Relaxed structures from a DFT study of W at the coincidence interface of Mo(110) with Ru(0001)

They can include metastable forms and reference structures, such as a clean host or a free molecule. Learned potentials proposed many of the starting structures, and made any amorphous part.

A periodic cell (Mo89Ru64W), relaxed in r2SCAN with the first 31 atoms held:
154
Lattice="-5.4571 -7.7175 0 11.8238 -2.5725 0 -0.0549 -0.0776 21.9907" pbc="T T T"
Ru -0.762 -8.306 18.39
Ru -5.352 -7.652 18.4
Ru 6.519 -7.525 18.443
Ru 1.784 -7.045 18.424
Ru 4.373 -6.079 18.427
Ru -0.421 -5.485 18.424
Ru 6.842 -4.699 18.4
Ru 9.372 -3.754 18.443
Ru 4.514 -3.25 18.439
Ru -0.374 -2.723 18.427
Ru 2.247 -1.646 18.439
Ru 4.053 -8.742 18.524
Ru -2.884 -6.584 18.488
Ru 9.046 -6.485 18.524
Ru 7.026 -2.016 18.488
Ru 2.083 -4.283 18.559
Mo -3.232 -7.916 20.695
Mo 2.267 -7.928 20.73
Mo 4.991 -7.882 20.741
Mo 7.729 -7.918 20.704
Mo -0.415 -7.815 20.73
Mo 1.317 -5.367 20.724
Mo 6.768 -5.431 20.709
Mo -1.415 -5.324 20.73
Mo 4.039 -5.251 20.724
Mo 9.545 -5.314 20.741
Mo 0.518 -2.761 20.724
Mo 5.887 -2.788 20.695
Mo 11.262 -2.821 20.709
Mo 3.181 -2.73 20.727
Mo 8.598 -2.744 20.704
Mo 1.396 -9.119 0.947
Mo -2.247 -6.543 0.946
Mo 4.119 -9.124 0.956
Mo 6.848 -9.127 0.951
Mo 5.94 -6.55 0.963
Mo 0.491 -6.537 0.978
Mo 3.211 -6.537 0.963
Mo 8.665 -6.549 0.956
Mo -0.417 -3.971 0.962
Mo 2.308 -3.964 0.969
Mo 5.037 -3.968 0.95
Mo 7.754 -3.979 0.951
Mo 10.485 -3.976 0.963
Mo 1.396 -1.392 0.951
Mo 4.13 -1.388 0.95
Mo -3.15 -7.833 3.183
Mo -0.422 -7.827 3.177
Mo 2.306 -7.831 3.181
Mo 5.032 -7.832 3.181
Mo 7.76 -7.835 3.178
Mo -1.335 -5.257 3.18
Mo 1.398 -5.255 3.186
Mo 4.127 -5.255 3.182
Mo 6.849 -5.262 3.173
Mo 9.582 -5.261 3.181
Mo 0.488 -2.682 3.183
Mo 3.218 -2.681 3.18
Mo 5.941 -2.685 3.182
Mo 8.669 -2.689 3.178
Mo 11.397 -2.69 3.173
Mo 1.396 -9.117 5.404
Mo 4.125 -9.118 5.401
Mo 6.853 -9.122 5.405
Mo -2.241 -6.545 5.404
Mo 0.488 -6.542 5.407
Mo 3.217 -6.54 5.411
Mo 5.941 -6.547 5.409
Mo 8.672 -6.546 5.401
Mo -0.418 -3.969 5.412
Mo 2.31 -3.967 5.414
Mo 5.036 -3.972 5.408
Mo 7.759 -3.973 5.404
Mo 10.491 -3.977 5.41
Mo 1.396 -1.398 5.407
Mo 4.128 -1.396 5.416
Mo -3.151 -7.833 7.639
Mo -0.418 -7.826 7.612
Mo 2.314 -7.831 7.628
Mo 5.031 -7.835 7.619
Mo 7.767 -7.838 7.624
Mo -1.334 -5.252 7.629
Mo 1.403 -5.251 7.63
Mo 4.126 -5.254 7.645
Mo 6.854 -5.27 7.628
Mo 9.579 -5.263 7.617
Mo 0.493 -2.684 7.646
Mo 3.222 -2.677 7.644
Mo 5.946 -2.686 7.639
Mo 8.667 -2.687 7.625
Mo 11.393 -2.692 7.63
Mo 6.851 -9.141 9.839
Mo 0.467 -6.577 9.82
Mo 7.745 -3.984 9.839
Mo 1.42 -9.169 9.863
Mo 4.132 -9.079 9.861
Mo 5.968 -6.648 9.852
Mo -2.294 -6.543 9.863
Mo 3.22 -6.491 9.873
Mo 8.706 -6.523 9.861
Mo -0.375 -3.951 9.869
W 2.307 -3.976 9.899
Mo 5.021 -3.992 9.876
Mo 10.391 -3.989 9.854
Mo 1.39 -1.42 9.882
Mo 4.189 -1.307 9.851
Ru 8.077 -7.762 12.027
Ru 1.156 -5.589 12.029
Ru 8.628 -2.362 12.028
Ru 0.814 -8.304 12.142
Ru -3.878 -7.835 12.111
Ru -1.287 -6.817 12.142
Ru 3.644 -4.585 12.135
Ru 6.172 -3.364 12.107
Ru 1.272 -2.911 12.134
Ru 5.664 -8.872 12.153
Ru 3.381 -7.352 12.17
Ru 5.852 -5.998 12.186
Ru 8.381 -5.007 12.155
Ru -1.248 -4.075 12.164
Ru 3.742 -1.923 12.151
Ru -0.797 -1.293 12.188
Ru -0.737 -8.269 14.228
Ru 6.559 -7.543 14.243
Ru 1.794 -7.068 14.229
Ru -2.936 -6.583 14.242
Ru -0.451 -5.479 14.228
Ru 9.337 -3.72 14.244
Ru 7.043 -2.064 14.241
Ru 6.38 -10.26 14.259
Ru 4.068 -8.744 14.285
Ru 9.037 -6.469 14.284
Ru 4.291 -6.001 14.259
Ru 6.836 -4.796 14.256
Ru 2.047 -4.332 14.267
Ru 4.544 -3.273 14.252
Ru -0.274 -2.771 14.26
Ru 2.209 -1.623 14.253
Ru 5.647 -8.838 16.342
Ru 0.87 -8.36 16.329
Ru -3.829 -7.88 16.304
Ru 8.138 -7.754 16.32
Ru 3.366 -7.288 16.35
Ru -1.358 -6.784 16.328
Ru 5.913 -6.09 16.34
Ru 1.142 -5.61 16.294
Ru 8.422 -5.013 16.343
Ru 3.624 -4.56 16.337
Ru -1.181 -4.072 16.349
Ru 10.923 -3.844 16.34
Ru 6.118 -3.338 16.301
Ru 1.306 -2.921 16.337
Ru 8.612 -2.302 16.321
Ru 3.807 -1.841 16.308

A periodic cell (Mo89Ru64W), relaxed in r2SCAN with the first 31 atoms held:
154
Lattice="-5.4571 -7.7175 0 11.8238 -2.5725 0 -0.0549 -0.0776 21.9907" pbc="T T T"
Ru -0.762 -8.306 18.39
Ru -5.352 -7.652 18.4
Ru 6.519 -7.525 18.443
Ru 1.784 -7.045 18.424
Ru 4.373 -6.079 18.427
Ru -0.421 -5.485 18.424
Ru 6.842 -4.699 18.4
Ru 9.372 -3.754 18.443
Ru 4.514 -3.25 18.439
Ru -0.374 -2.723 18.427
Ru 2.247 -1.646 18.439
Ru 4.053 -8.742 18.524
Ru -2.884 -6.584 18.488
Ru 9.046 -6.485 18.524
Ru 7.026 -2.016 18.488
Ru 2.083 -4.283 18.559
Mo -3.232 -7.916 20.695
Mo 2.267 -7.928 20.73
Mo 4.991 -7.882 20.741
Mo 7.729 -7.918 20.704
Mo -0.415 -7.815 20.73
Mo 1.317 -5.367 20.724
Mo 6.768 -5.431 20.709
Mo -1.415 -5.324 20.73
Mo 4.039 -5.251 20.724
Mo 9.545 -5.314 20.741
Mo 0.518 -2.761 20.724
Mo 5.887 -2.788 20.695
Mo 11.262 -2.821 20.709
Mo 3.181 -2.73 20.727
Mo 8.598 -2.744 20.704
Mo 1.396 -9.118 0.947
Mo -2.247 -6.542 0.947
Mo 4.119 -9.124 0.956
Mo 6.848 -9.126 0.95
Mo 0.491 -6.537 0.978
Mo 3.211 -6.536 0.963
Mo 5.94 -6.55 0.963
Mo 8.665 -6.549 0.956
Mo -0.417 -3.97 0.962
Mo 2.308 -3.963 0.969
Mo 5.037 -3.968 0.95
Mo 7.753 -3.979 0.951
Mo 10.485 -3.976 0.963
Mo 1.396 -1.392 0.951
Mo 4.131 -1.388 0.95
Mo -3.151 -7.832 3.182
Mo -0.421 -7.826 3.178
Mo 2.306 -7.831 3.18
Mo 5.032 -7.831 3.181
Mo 7.76 -7.835 3.178
Mo -1.335 -5.256 3.179
Mo 1.397 -5.254 3.186
Mo 4.127 -5.254 3.182
Mo 6.849 -5.261 3.173
Mo 9.581 -5.26 3.18
Mo 0.488 -2.681 3.183
Mo 3.218 -2.681 3.18
Mo 5.942 -2.684 3.182
Mo 8.668 -2.688 3.178
Mo 11.398 -2.689 3.172
Mo 1.396 -9.116 5.405
Mo 4.125 -9.116 5.401
Mo 6.853 -9.12 5.405
Mo -2.242 -6.545 5.404
Mo 0.488 -6.541 5.407
Mo 3.216 -6.539 5.411
Mo 5.941 -6.546 5.408
Mo 8.671 -6.545 5.4
Mo -0.419 -3.968 5.412
Mo 2.31 -3.966 5.415
Mo 5.035 -3.971 5.408
Mo 7.76 -3.973 5.405
Mo 10.491 -3.974 5.406
Mo 1.397 -1.396 5.407
Mo 4.128 -1.395 5.416
Mo -3.15 -7.833 7.64
Mo -0.418 -7.825 7.614
Mo 2.313 -7.827 7.629
Mo 5.03 -7.833 7.62
Mo 7.768 -7.837 7.625
Mo -1.332 -5.254 7.63
Mo 4.127 -5.254 7.644
Mo 6.851 -5.268 7.629
W 9.58 -5.262 7.619
Mo 1.405 -5.249 7.631
Mo 0.492 -2.681 7.644
Mo 3.223 -2.676 7.643
Mo 5.944 -2.684 7.641
Mo 8.666 -2.683 7.624
Mo 11.392 -2.692 7.632
Mo 6.851 -9.141 9.839
Mo 0.466 -6.577 9.822
Mo 7.745 -3.985 9.838
Mo 1.421 -9.167 9.864
Mo 4.131 -9.075 9.861
Mo 5.965 -6.647 9.853
Mo -2.293 -6.542 9.865
Mo 3.219 -6.482 9.873
Mo 8.706 -6.523 9.863
Mo 2.307 -3.974 9.891
Mo 5.015 -3.988 9.879
Mo 10.392 -3.986 9.857
Mo -0.369 -3.944 9.868
Mo 1.397 -1.422 9.885
Mo 4.19 -1.306 9.853
Ru 8.077 -7.764 12.03
Ru 1.154 -5.59 12.035
Ru 8.63 -2.363 12.028
Ru 0.813 -8.306 12.144
Ru -3.879 -7.835 12.11
Ru -1.289 -6.818 12.144
Ru 3.644 -4.587 12.135
Ru 6.174 -3.365 12.103
Ru 1.271 -2.913 12.135
Ru 5.664 -8.874 12.153
Ru 3.378 -7.352 12.165
Ru 5.853 -6 12.187
Ru 8.38 -5.007 12.156
Ru -1.248 -4.08 12.159
Ru 3.739 -1.927 12.152
Ru -0.797 -1.294 12.194
Ru -0.737 -8.27 14.229
Ru 6.558 -7.544 14.243
Ru 1.794 -7.069 14.229
Ru -2.937 -6.584 14.243
Ru -0.451 -5.48 14.229
Ru 9.337 -3.72 14.245
Ru 7.043 -2.065 14.241
Ru 6.38 -10.26 14.26
Ru 4.068 -8.744 14.285
Ru 9.038 -6.47 14.283
Ru 4.291 -6.001 14.258
Ru 6.836 -4.796 14.257
Ru 2.047 -4.333 14.267
Ru 4.544 -3.274 14.251
Ru -0.274 -2.773 14.259
Ru 2.208 -1.623 14.252
Ru 5.647 -8.838 16.342
Ru 0.87 -8.36 16.329
Ru -3.83 -7.88 16.304
Ru 8.138 -7.755 16.32
Ru -1.358 -6.784 16.329
Ru 5.913 -6.09 16.34
Ru 1.142 -5.611 16.293
Ru 8.422 -5.014 16.343
Ru 3.624 -4.56 16.337
Ru -1.181 -4.073 16.35
Ru 10.923 -3.844 16.341
Ru 6.118 -3.339 16.301
Ru 1.306 -2.922 16.337
Ru 8.612 -2.302 16.321
Ru 3.807 -1.842 16.308
Ru 3.366 -7.288 16.35

A periodic cell (Mo89Ru64W), relaxed in r2SCAN with the first 31 atoms held:
154
Lattice="-5.4571 -7.7175 0 11.8238 -2.5725 0 -0.0549 -0.0776 21.9907" pbc="T T T"
Ru -0.762 -8.306 18.39
Ru -5.352 -7.652 18.4
Ru 6.519 -7.525 18.443
Ru 1.784 -7.045 18.424
Ru 4.373 -6.079 18.427
Ru -0.421 -5.485 18.424
Ru 6.842 -4.699 18.4
Ru 9.372 -3.754 18.443
Ru 4.514 -3.25 18.439
Ru -0.374 -2.723 18.427
Ru 2.247 -1.646 18.439
Ru 4.053 -8.742 18.524
Ru -2.884 -6.584 18.488
Ru 9.046 -6.485 18.524
Ru 7.026 -2.016 18.488
Ru 2.083 -4.283 18.559
Mo -3.232 -7.916 20.695
Mo 2.267 -7.928 20.73
Mo 4.991 -7.882 20.741
Mo 7.729 -7.918 20.704
Mo -0.415 -7.815 20.73
Mo 1.317 -5.367 20.724
Mo 6.768 -5.431 20.709
Mo -1.415 -5.324 20.73
Mo 4.039 -5.251 20.724
Mo 9.545 -5.314 20.741
Mo 0.518 -2.761 20.724
Mo 5.887 -2.788 20.695
Mo 11.262 -2.821 20.709
Mo 3.181 -2.73 20.727
Mo 8.598 -2.744 20.704
Mo 1.397 -9.118 0.947
Mo -2.247 -6.542 0.947
Mo 4.131 -1.388 0.95
Mo 4.12 -9.124 0.956
Mo 6.848 -9.126 0.951
Mo 5.94 -6.55 0.963
Mo 0.492 -6.537 0.978
Mo 3.211 -6.537 0.963
Mo 8.665 -6.549 0.956
Mo -0.417 -3.97 0.963
Mo 2.309 -3.963 0.968
Mo 5.038 -3.968 0.95
Mo 7.754 -3.979 0.951
Mo 10.485 -3.976 0.963
Mo 1.396 -1.392 0.951
Mo -3.15 -7.832 3.182
Mo -0.421 -7.826 3.176
Mo 2.307 -7.831 3.18
Mo 5.032 -7.831 3.181
Mo 7.761 -7.834 3.179
Mo -1.334 -5.256 3.179
Mo 1.399 -5.254 3.185
Mo 4.127 -5.254 3.182
Mo 6.85 -5.261 3.173
Mo 9.582 -5.26 3.181
Mo 0.489 -2.681 3.182
Mo 3.218 -2.681 3.179
Mo 5.942 -2.684 3.181
Mo 8.669 -2.688 3.179
Mo 11.398 -2.689 3.173
Mo 1.396 -9.116 5.405
Mo 4.126 -9.117 5.401
Mo 6.854 -9.12 5.405
Mo -2.24 -6.545 5.405
Mo 0.49 -6.54 5.404
Mo 3.219 -6.539 5.411
Mo 5.943 -6.546 5.409
Mo 8.673 -6.544 5.401
Mo -0.417 -3.967 5.411
Mo 2.311 -3.966 5.415
Mo 5.036 -3.972 5.407
Mo 7.76 -3.972 5.404
Mo 10.491 -3.975 5.409
Mo 1.395 -1.397 5.407
Mo 4.128 -1.397 5.412
Mo -3.151 -7.833 7.639
W -0.417 -7.824 7.613
Mo 2.316 -7.827 7.629
Mo 5.033 -7.833 7.62
Mo 7.768 -7.837 7.624
Mo 4.129 -5.254 7.644
Mo 6.854 -5.269 7.628
Mo 9.581 -5.261 7.618
Mo -1.332 -5.249 7.63
Mo 1.405 -5.249 7.632
Mo 0.492 -2.681 7.645
Mo 3.224 -2.675 7.644
Mo 5.945 -2.686 7.639
Mo 8.668 -2.685 7.625
Mo 11.393 -2.691 7.63
Mo 6.852 -9.142 9.839
Mo 0.468 -6.575 9.827
Mo 7.743 -3.983 9.839
Mo 1.418 -9.165 9.861
Mo 4.132 -9.075 9.861
Mo 5.97 -6.647 9.851
Mo -2.289 -6.543 9.861
Mo 3.223 -6.481 9.874
Mo 8.709 -6.521 9.86
Mo 2.308 -3.975 9.891
Mo 5.017 -3.99 9.879
Mo 10.391 -3.987 9.853
Mo -0.366 -3.945 9.871
Mo 1.394 -1.424 9.884
Mo 4.19 -1.307 9.858
Ru 8.078 -7.763 12.024
Ru 1.156 -5.59 12.043
Ru 8.627 -2.362 12.025
Ru 0.813 -8.307 12.143
Ru -3.878 -7.836 12.109
Ru -1.29 -6.818 12.144
Ru 3.644 -4.586 12.136
Ru 6.17 -3.365 12.105
Ru 1.271 -2.912 12.135
Ru 5.664 -8.872 12.152
Ru 3.377 -7.353 12.166
Ru 5.851 -6 12.186
Ru 8.38 -5.008 12.154
Ru -1.248 -4.079 12.16
Ru 3.738 -1.928 12.16
Ru -0.799 -1.295 12.188
Ru -0.736 -8.268 14.23
Ru 6.559 -7.543 14.243
Ru 1.794 -7.07 14.23
Ru -2.937 -6.584 14.242
Ru -0.452 -5.481 14.229
Ru 9.337 -3.72 14.243
Ru 7.043 -2.065 14.242
Ru 6.379 -10.261 14.259
Ru 4.067 -8.744 14.284
Ru 9.037 -6.47 14.283
Ru 4.291 -6.002 14.258
Ru 6.836 -4.797 14.256
Ru 2.047 -4.332 14.268
Ru 4.545 -3.275 14.253
Ru -0.275 -2.772 14.259
Ru 2.206 -1.623 14.253
Ru 5.647 -8.838 16.342
Ru 0.87 -8.361 16.329
Ru -3.83 -7.88 16.304
Ru 8.138 -7.754 16.319
Ru -1.359 -6.784 16.329
Ru 5.913 -6.09 16.34
Ru 1.142 -5.611 16.294
Ru 8.422 -5.014 16.342
Ru 3.624 -4.56 16.338
Ru -1.181 -4.072 16.349
Ru 10.922 -3.844 16.34
Ru 6.118 -3.339 16.301
Ru 1.305 -2.922 16.337
Ru 8.612 -2.302 16.321
Ru 3.806 -1.842 16.309
Ru 3.366 -7.288 16.35

A periodic cell (Mo89Ru64W), relaxed in r2SCAN with the first 31 atoms held:
154
Lattice="-5.4571 -7.7175 0 11.8238 -2.5725 0 -0.0549 -0.0776 21.9907" pbc="T T T"
Ru -0.762 -8.306 18.39
Ru -5.352 -7.652 18.4
Ru 6.519 -7.525 18.443
Ru 1.784 -7.045 18.424
Ru 4.373 -6.079 18.427
Ru -0.421 -5.485 18.424
Ru 6.842 -4.699 18.4
Ru 9.372 -3.754 18.443
Ru 4.514 -3.25 18.439
Ru -0.374 -2.723 18.427
Ru 2.247 -1.646 18.439
Ru 4.053 -8.742 18.524
Ru -2.884 -6.584 18.488
Ru 9.046 -6.485 18.524
Ru 7.026 -2.016 18.488
Ru 2.083 -4.283 18.559
Mo -3.232 -7.916 20.695
Mo 2.267 -7.928 20.73
Mo 4.991 -7.882 20.741
Mo 7.729 -7.918 20.704
Mo -0.415 -7.815 20.73
Mo 1.317 -5.367 20.724
Mo 6.768 -5.431 20.709
Mo -1.415 -5.324 20.73
Mo 4.039 -5.251 20.724
Mo 9.545 -5.314 20.741
Mo 0.518 -2.761 20.724
Mo 5.887 -2.788 20.695
Mo 11.262 -2.821 20.709
Mo 3.181 -2.73 20.727
Mo 8.598 -2.744 20.704
Mo 1.396 -9.118 0.947
Mo -2.247 -6.543 0.947
Mo 4.119 -9.124 0.956
Mo 6.848 -9.126 0.951
Mo 5.94 -6.55 0.963
Mo 0.491 -6.537 0.978
Mo 3.211 -6.537 0.963
Mo 8.665 -6.549 0.956
Mo -0.416 -3.971 0.963
Mo 2.308 -3.963 0.969
Mo 5.037 -3.968 0.95
Mo 7.753 -3.979 0.951
Mo 10.485 -3.976 0.963
Mo 1.396 -1.392 0.951
Mo 4.13 -1.388 0.95
Mo -3.151 -7.832 3.183
Mo -0.421 -7.827 3.178
Mo 2.307 -7.832 3.181
Mo 5.031 -7.832 3.181
Mo 7.76 -7.834 3.177
Mo -1.335 -5.256 3.179
Mo 1.398 -5.255 3.186
Mo 4.127 -5.255 3.182
Mo 6.849 -5.261 3.173
Mo 9.581 -5.261 3.18
Mo 0.488 -2.681 3.183
Mo 3.217 -2.68 3.181
Mo 5.941 -2.684 3.182
Mo 8.669 -2.689 3.179
Mo 11.397 -2.69 3.172
Mo 1.396 -9.117 5.404
Mo 4.126 -9.118 5.403
Mo 6.853 -9.121 5.404
Mo -2.24 -6.544 5.404
Mo 0.489 -6.542 5.407
Mo 3.217 -6.539 5.411
Mo 5.942 -6.545 5.408
Mo 8.672 -6.545 5.402
Mo -0.418 -3.97 5.411
Mo 2.31 -3.967 5.415
Mo 5.035 -3.971 5.408
Mo 7.758 -3.973 5.404
Mo 10.49 -3.976 5.408
Mo 1.394 -1.397 5.409
Mo 4.128 -1.395 5.415
Mo -3.149 -7.833 7.64
Mo -0.417 -7.825 7.613
Mo 2.313 -7.828 7.63
Mo 5.031 -7.832 7.62
Mo 7.767 -7.838 7.625
Mo -1.332 -5.252 7.63
Mo 4.128 -5.253 7.644
Mo 6.852 -5.268 7.628
Mo 9.581 -5.263 7.619
Mo 1.405 -5.25 7.631
Mo 0.491 -2.684 7.645
Mo 3.222 -2.676 7.643
Mo 5.943 -2.685 7.641
Mo 8.664 -2.686 7.625
W 11.393 -2.692 7.632
Mo 6.853 -9.138 9.842
Mo 0.467 -6.577 9.823
Mo 7.74 -3.984 9.839
Mo 1.421 -9.167 9.864
Mo 4.135 -9.079 9.86
Mo 5.966 -6.645 9.853
Mo -2.292 -6.541 9.864
Mo 3.221 -6.482 9.873
Mo 8.706 -6.522 9.86
Mo -0.366 -3.951 9.87
Mo 2.307 -3.974 9.891
Mo 5.016 -3.987 9.879
Mo 10.39 -3.992 9.855
Mo 1.389 -1.422 9.883
Mo 4.191 -1.305 9.853
Ru 8.077 -7.762 12.027
Ru 1.155 -5.591 12.037
Ru 8.63 -2.363 12.026
Ru 0.814 -8.306 12.144
Ru -3.878 -7.836 12.11
Ru -1.288 -6.817 12.144
Ru 3.644 -4.587 12.136
Ru 6.172 -3.364 12.105
Ru 1.271 -2.911 12.134
Ru 5.663 -8.872 12.155
Ru 3.378 -7.353 12.164
Ru 5.853 -5.999 12.187
Ru 8.381 -5.007 12.155
Ru -1.248 -4.077 12.159
Ru 3.74 -1.927 12.152
Ru -0.797 -1.292 12.192
Ru -0.737 -8.269 14.229
Ru 6.559 -7.543 14.244
Ru 1.794 -7.069 14.229
Ru -2.937 -6.584 14.242
Ru -0.451 -5.48 14.229
Ru 9.337 -3.72 14.244
Ru 7.043 -2.064 14.241
Ru 6.38 -10.26 14.26
Ru 4.067 -8.743 14.285
Ru 9.038 -6.469 14.284
Ru 4.291 -6.001 14.258
Ru 6.836 -4.796 14.257
Ru 2.047 -4.332 14.267
Ru 4.544 -3.274 14.252
Ru -0.274 -2.772 14.259
Ru 2.208 -1.623 14.252
Ru 5.647 -8.838 16.343
Ru 0.87 -8.36 16.329
Ru -3.829 -7.88 16.304
Ru 8.139 -7.754 16.32
Ru -1.359 -6.784 16.329
Ru 5.913 -6.089 16.34
Ru 1.142 -5.611 16.293
Ru 8.423 -5.014 16.343
Ru 3.624 -4.56 16.337
Ru -1.181 -4.072 16.35
Ru 10.923 -3.844 16.34
Ru 6.118 -3.339 16.301
Ru 1.306 -2.921 16.337
Ru 8.612 -2.302 16.321
Ru 3.807 -1.842 16.308
Ru 3.366 -7.288 16.35

A periodic cell (Mo89Ru64W), relaxed in r2SCAN with the first 31 atoms held:
154
Lattice="-5.4571 -7.7175 0 11.8238 -2.5725 0 -0.0549 -0.0776 21.9907" pbc="T T T"
Ru -0.762 -8.306 18.39
Ru -5.352 -7.652 18.4
Ru 6.519 -7.525 18.443
Ru 1.784 -7.045 18.424
Ru 4.373 -6.079 18.427
Ru -0.421 -5.485 18.424
Ru 6.842 -4.699 18.4
Ru 9.372 -3.754 18.443
Ru 4.514 -3.25 18.439
Ru -0.374 -2.723 18.427
Ru 2.247 -1.646 18.439
Ru 4.053 -8.742 18.524
Ru -2.884 -6.584 18.488
Ru 9.046 -6.485 18.524
Ru 7.026 -2.016 18.488
Ru 2.083 -4.283 18.559
Mo -3.232 -7.916 20.695
Mo 2.267 -7.928 20.73
Mo 4.991 -7.882 20.741
Mo 7.729 -7.918 20.704
Mo -0.415 -7.815 20.73
Mo 1.317 -5.367 20.724
Mo 6.768 -5.431 20.709
Mo -1.415 -5.324 20.73
Mo 4.039 -5.251 20.724
Mo 9.545 -5.314 20.741
Mo 0.518 -2.761 20.724
Mo 5.887 -2.788 20.695
Mo 11.262 -2.821 20.709
Mo 3.181 -2.73 20.727
Mo 8.598 -2.744 20.704
Mo 1.396 -9.118 0.947
Mo -2.247 -6.543 0.947
Mo 4.12 -9.124 0.956
Mo 6.848 -9.126 0.951
Mo 5.94 -6.55 0.963
Mo 0.491 -6.537 0.978
Mo 3.211 -6.536 0.963
Mo 8.665 -6.549 0.956
Mo -0.417 -3.97 0.963
Mo 2.308 -3.963 0.969
Mo 5.037 -3.968 0.95
Mo 7.754 -3.979 0.951
Mo 10.485 -3.976 0.963
Mo 1.396 -1.392 0.951
Mo 4.131 -1.388 0.95
Mo -3.15 -7.832 3.182
Mo -0.421 -7.826 3.177
Mo 2.307 -7.831 3.18
Mo 5.032 -7.832 3.181
Mo 7.76 -7.834 3.178
Mo -1.334 -5.256 3.179
Mo 1.397 -5.255 3.185
Mo 4.127 -5.254 3.182
Mo 6.849 -5.261 3.174
Mo 9.582 -5.26 3.181
Mo 0.489 -2.681 3.183
Mo 3.218 -2.681 3.179
Mo 5.941 -2.684 3.182
Mo 8.669 -2.688 3.178
Mo 11.398 -2.69 3.174
Mo 1.397 -9.116 5.404
Mo 4.126 -9.118 5.402
Mo 6.853 -9.121 5.405
Mo -2.241 -6.543 5.404
Mo 0.489 -6.541 5.407
Mo 3.217 -6.541 5.411
Mo 5.942 -6.547 5.409
Mo 8.672 -6.544 5.402
Mo -0.419 -3.969 5.411
Mo 2.31 -3.967 5.414
Mo 5.035 -3.971 5.409
Mo 7.76 -3.973 5.404
Mo 10.49 -3.976 5.409
Mo 1.397 -1.398 5.409
Mo 4.128 -1.395 5.415
Mo -3.15 -7.83 7.64
Mo -0.418 -7.825 7.614
Mo 2.315 -7.828 7.629
Mo 5.031 -7.834 7.62
Mo 7.768 -7.837 7.625
Mo -1.333 -5.251 7.63
Mo 4.129 -5.256 7.643
Mo 6.854 -5.269 7.629
Mo 9.58 -5.263 7.618
Mo 1.405 -5.249 7.632
Mo 0.49 -2.682 7.645
W 3.222 -2.676 7.644
Mo 5.947 -2.684 7.64
Mo 8.668 -2.685 7.625
Mo 11.393 -2.691 7.631
Mo 6.851 -9.142 9.84
Mo 0.467 -6.577 9.822
Mo 7.743 -3.984 9.84
Mo 1.423 -9.167 9.864
Mo 4.132 -9.077 9.861
Mo 5.967 -6.648 9.852
Mo -2.294 -6.539 9.864
Mo 3.222 -6.483 9.874
Mo 8.707 -6.522 9.861
Mo 2.305 -3.978 9.891
Mo 5.014 -3.985 9.879
Mo 10.39 -3.989 9.854
Mo -0.368 -3.948 9.87
Mo 1.399 -1.424 9.884
Mo 4.191 -1.304 9.854
Ru 8.077 -7.762 12.027
Ru 1.155 -5.591 12.037
Ru 8.629 -2.363 12.028
Ru 0.813 -8.305 12.143
Ru -3.878 -7.836 12.108
Ru -1.288 -6.817 12.143
Ru 3.644 -4.587 12.137
Ru 6.171 -3.365 12.103
Ru 1.271 -2.912 12.136
Ru 5.664 -8.872 12.153
Ru 3.377 -7.353 12.166
Ru 5.852 -5.999 12.186
Ru 8.381 -5.008 12.155
Ru -1.248 -4.079 12.161
Ru 3.738 -1.93 12.154
Ru -0.797 -1.294 12.188
Ru -0.737 -8.269 14.229
Ru 6.559 -7.543 14.243
Ru 1.794 -7.07 14.23
Ru -2.937 -6.584 14.243
Ru -0.452 -5.481 14.229
Ru 9.337 -3.72 14.244
Ru 7.043 -2.065 14.242
Ru 6.379 -10.26 14.259
Ru 4.068 -8.744 14.285
Ru 9.038 -6.47 14.283
Ru 4.291 -6.002 14.258
Ru 6.836 -4.797 14.256
Ru 2.047 -4.332 14.267
Ru 4.545 -3.274 14.252
Ru -0.275 -2.772 14.258
Ru 2.207 -1.623 14.253
Ru 5.647 -8.838 16.342
Ru 0.869 -8.36 16.329
Ru -3.83 -7.88 16.304
Ru 8.138 -7.755 16.32
Ru -1.359 -6.784 16.329
Ru 5.913 -6.09 16.34
Ru 1.142 -5.611 16.294
Ru 8.422 -5.014 16.342
Ru 3.624 -4.56 16.337
Ru -1.181 -4.072 16.35
Ru 10.923 -3.844 16.34
Ru 6.118 -3.339 16.301
Ru 1.306 -2.922 16.337
Ru 8.612 -2.302 16.321
Ru 3.806 -1.842 16.308
Ru 3.366 -7.288 16.35
